Relaxed structures from a DFT study of F on O's site next to a vacancy of Zn in ZnO (P63mc)

They can include metastable forms and reference structures, such as a clean host or a free molecule. Learned potentials proposed many of the starting structures, and made any amorphous part.

A periodic cell (FO149Zn149, charge -1), relaxed in HSEsol:
299
Lattice="16.0773 0 0 -8.0386 13.9233 0 0 0 15.5023" pbc="T T T"
Zn 9.647 1.858 0.002
Zn 12.853 1.864 0.016
Zn -1.619 4.644 0.016
Zn 1.614 4.63 0.007
Zn 11.249 4.644 0.002
Zn -3.217 7.424 0.002
Zn 0 7.423 0.001
Zn 3.213 7.423 0
Zn 6.432 7.424 0.001
Zn 1.607 10.21 0.003
Zn 4.824 10.213 0
Zn 3.218 12.996 0.001
Zn 6.444 12.994 0.007
O -0.046 1.883 1.992
O 3.253 1.879 1.969
O 6.449 1.859 1.954
O 9.65 1.858 1.967
O 12.849 1.859 1.975
O -1.617 4.65 1.975
O 1.6 4.648 1.97
O 8.042 4.643 1.96
O 11.253 4.641 1.968
O 4.831 4.653 1.959
O -3.216 7.421 1.967
O -0.002 7.427 1.967
O 3.213 7.429 1.966
O 6.432 7.425 1.966
O 9.646 7.421 1.96
O -4.817 10.193 1.954
O -1.603 10.205 1.964
O 1.608 10.21 1.968
O 4.819 10.21 1.966
O 8.032 10.196 1.959
O -6.432 12.95 1.969
O -3.204 12.988 1.955
O 0.007 12.993 1.964
O 3.213 12.995 1.967
O 6.42 12.997 1.97
Zn 1.611 0.926 2.439
Zn 4.83 0.928 2.555
Zn 8.04 0.926 2.578
Zn 11.248 0.925 2.591
Zn 14.462 0.928 2.595
Zn -0.004 3.718 2.595
Zn 3.221 3.715 2.565
Zn 6.43 3.711 2.57
Zn 9.643 3.714 2.584
Zn 12.859 3.714 2.592
Zn -1.609 6.503 2.591
Zn 1.607 6.5 2.585
Zn 4.823 6.5 2.581
Zn 8.039 6.497 2.58
Zn 11.251 6.499 2.584
Zn -3.213 9.281 2.578
Zn 0.001 9.282 2.586
Zn 3.215 9.282 2.586
Zn 6.428 9.28 2.581
Zn 9.647 9.283 2.57
Zn -4.82 12.06 2.555
Zn -1.605 12.065 2.573
Zn 1.608 12.065 2.586
Zn 4.82 12.065 2.585
Zn 8.039 12.06 2.566
O 1.602 0.931 4.47
O 4.835 0.924 4.527
O 8.043 0.926 4.544
O 3.216 3.726 4.536
O 6.434 3.715 4.537
O 1.606 6.505 4.549
O 4.823 6.502 4.546
O 8.038 6.497 4.547
O -3.213 9.279 4.544
O 6.427 9.279 4.546
O 9.646 9.277 4.537
O -4.814 12.058 4.527
O -1.599 12.061 4.539
O 4.815 12.064 4.549
O 8.027 12.059 4.537
O 11.25 0.928 4.556
O 14.458 0.927 4.563
O -0.005 3.722 4.563
O 9.645 3.713 4.55
O 12.856 3.715 4.557
O -1.61 6.5 4.556
O 11.252 6.498 4.55
O 0.001 9.282 4.551
O 3.213 9.283 4.552
O 1.608 12.066 4.551
Zn 0.016 1.846 5.133
Zn 3.206 1.848 5.098
Zn -6.428 13.006 5.098
Zn -3.215 12.994 5.141
Zn 6.429 1.857 5.153
Zn 9.641 1.858 5.171
Zn 12.857 1.858 5.173
Zn -1.612 4.644 5.173
Zn 1.612 4.644 5.158
Zn 4.825 4.64 5.155
Zn 8.034 4.641 5.167
Zn 11.248 4.644 5.172
Zn -3.22 7.429 5.171
Zn -0.001 7.427 5.172
Zn 3.217 7.425 5.168
Zn 6.431 7.425 5.167
Zn 9.644 7.429 5.167
Zn -4.825 10.211 5.153
Zn -1.61 10.211 5.166
Zn 1.607 10.211 5.171
Zn 4.824 10.208 5.168
Zn 8.04 10.208 5.155
Zn -0.003 12.996 5.166
Zn 3.213 12.994 5.172
Zn 6.43 12.989 5.158
O -0.001 1.856 7.116
O 3.218 1.856 7.07
O 6.433 1.86 7.115
O 9.642 1.858 7.135
O 12.853 1.86 7.139
O -1.615 4.646 7.139
O 1.607 4.647 7.122
O 4.827 4.643 7.117
O 8.035 4.642 7.131
O 11.248 4.644 7.137
O -3.219 7.428 7.135
O -0.001 7.427 7.137
O 3.216 7.426 7.133
O 6.429 7.426 7.131
O 9.643 7.427 7.131
O -4.826 10.206 7.115
O -1.609 10.21 7.13
O 1.607 10.21 7.136
O 4.823 10.209 7.133
O 8.039 10.205 7.117
O -6.43 12.992 7.07
O -3.211 12.992 7.101
O -0.001 12.995 7.13
O 3.213 12.994 7.137
O 6.425 12.992 7.122
Zn 1.628 0.916 7.699
Zn 4.816 0.928 7.721
Zn 14.466 0.922 7.725
Zn 0.003 3.718 7.725
Zn 3.219 3.698 7.722
Zn -4.827 12.073 7.721
Zn -1.617 12.071 7.748
Zn 8.052 12.07 7.722
Zn 8.027 0.929 7.752
Zn 11.246 0.927 7.755
Zn 6.425 3.709 7.753
Zn 9.639 3.714 7.755
Zn 12.855 3.716 7.755
Zn -1.611 6.504 7.755
Zn 1.61 6.497 7.751
Zn 4.824 6.491 7.752
Zn 8.036 6.498 7.754
Zn 11.249 6.503 7.755
Zn -3.223 9.291 7.752
Zn -0.004 9.285 7.755
Zn 3.216 9.281 7.752
Zn 6.437 9.284 7.752
Zn 9.646 9.289 7.753
Zn 1.603 12.068 7.755
Zn 4.824 12.064 7.751
O 1.614 0.924 9.659
O 4.824 0.918 9.669
O 8.031 0.929 9.713
O 11.248 0.929 9.719
O 14.463 0.926 9.706
O -0.002 3.719 9.706
O 3.21 3.714 9.672
O 6.424 3.708 9.713
O 9.641 3.715 9.718
O 12.857 3.715 9.721
O -1.612 6.501 9.72
O 1.606 6.501 9.715
O 4.823 6.493 9.713
O 8.039 6.497 9.717
O 11.249 6.5 9.718
O -3.22 9.287 9.713
O -0.002 9.282 9.718
O 3.214 9.282 9.716
O 6.434 9.284 9.713
O 9.647 9.29 9.713
O -4.814 12.07 9.669
O -1.606 12.065 9.709
O 1.606 12.067 9.718
O 4.819 12.066 9.715
O 8.034 12.071 9.672
Zn 0.024 1.842 10.175
Zn 6.401 1.845 10.344
Zn 9.632 1.856 10.334
Zn 12.857 1.857 10.329
Zn -1.611 4.644 10.329
Zn 1.627 4.635 10.317
Zn 4.804 4.623 10.341
Zn 8.024 4.639 10.338
Zn 11.245 4.646 10.338
Zn -3.223 7.437 10.334
Zn 0 7.427 10.337
Zn 3.22 7.422 10.332
Zn 6.428 7.427 10.334
Zn 9.641 7.439 10.338
Zn -4.829 10.241 10.344
Zn -1.614 10.215 10.335
Zn 1.606 10.211 10.335
Zn 4.828 10.207 10.332
Zn 8.044 10.235 10.341
Zn -3.228 13.002 10.328
Zn -0.008 12.998 10.335
Zn 3.214 12.994 10.337
Zn 6.446 12.981 10.317
Zn 3.207 1.841 10.367
Zn -6.422 13.009 10.367
F -0.238 1.993 12.193
O 3.362 1.95 12.23
O -6.439 12.82 12.23
O 6.458 1.847 12.298
O 9.647 1.859 12.298
O 12.844 1.861 12.296
O 8.033 4.642 12.301
O 11.249 4.643 12.303
O -1.621 4.653 12.296
O 1.609 4.653 12.283
O 4.831 4.675 12.296
O -3.218 7.423 12.298
O 0.002 7.422 12.303
O 3.216 7.434 12.297
O 6.429 7.426 12.296
O 9.642 7.43 12.301
O -4.802 10.191 12.298
O -1.596 10.203 12.299
O 1.609 10.209 12.3
O 4.816 10.205 12.297
O 8.013 10.186 12.296
O -3.194 12.982 12.287
O 0.011 12.988 12.299
O 3.219 12.995 12.303
O 6.421 12.987 12.283
Zn 4.778 0.926 12.903
Zn 8.036 0.922 12.918
Zn 11.235 0.927 12.92
Zn 3.219 3.68 12.915
Zn 6.408 3.698 12.901
Zn 9.635 3.715 12.916
Zn 12.854 3.717 12.921
Zn -1.617 6.514 12.92
Zn 1.62 6.505 12.919
Zn 4.825 6.503 12.922
Zn 8.034 6.499 12.913
Zn 11.246 6.506 12.916
Zn -3.212 9.286 12.918
Zn 0.003 9.281 12.92
Zn 3.214 9.283 12.922
Zn 6.426 9.277 12.922
Zn 9.647 9.309 12.901
Zn -4.845 12.106 12.903
Zn -1.609 12.067 12.915
Zn 1.61 12.064 12.92
Zn 4.822 12.051 12.919
Zn 8.069 12.079 12.915
Zn 14.36 0.852 12.958
Zn 0.011 3.845 12.958
O 4.846 0.923 14.88
O 8.053 0.924 14.885
O 11.256 0.929 14.885
O 14.452 0.936 14.879
O -0.016 3.723 14.879
O 3.219 3.737 14.886
O 6.435 3.715 14.875
O 9.648 3.712 14.883
O 12.858 3.714 14.886
O -1.608 6.495 14.885
O 1.604 6.494 14.884
O 4.822 6.507 14.888
O 8.038 6.497 14.881
O 11.255 6.495 14.883
O -3.206 9.271 14.885
O 0.005 9.278 14.886
O 3.214 9.283 14.887
O 6.422 9.277 14.888
O 9.646 9.277 14.875
O -4.808 12.048 14.88
O -1.598 12.06 14.883
O 1.613 12.064 14.886
O 4.824 12.071 14.884
O 8.02 12.051 14.886
O 1.598 0.933 15.185
Zn 3.21 1.848 15.443
Zn -6.427 13.003 15.443
Zn 0.007 1.852 15.495
Zn 6.433 1.855 15.486
Zn 4.827 4.642 15.492
Zn 8.035 4.64 15.494
Zn 9.645 7.428 15.494
Zn -4.822 10.208 15.486
Zn -1.607 10.21 15.499
Zn 8.039 10.206 15.492
Zn -3.22 12.997 15.484
Zn 0 12.994 15.499
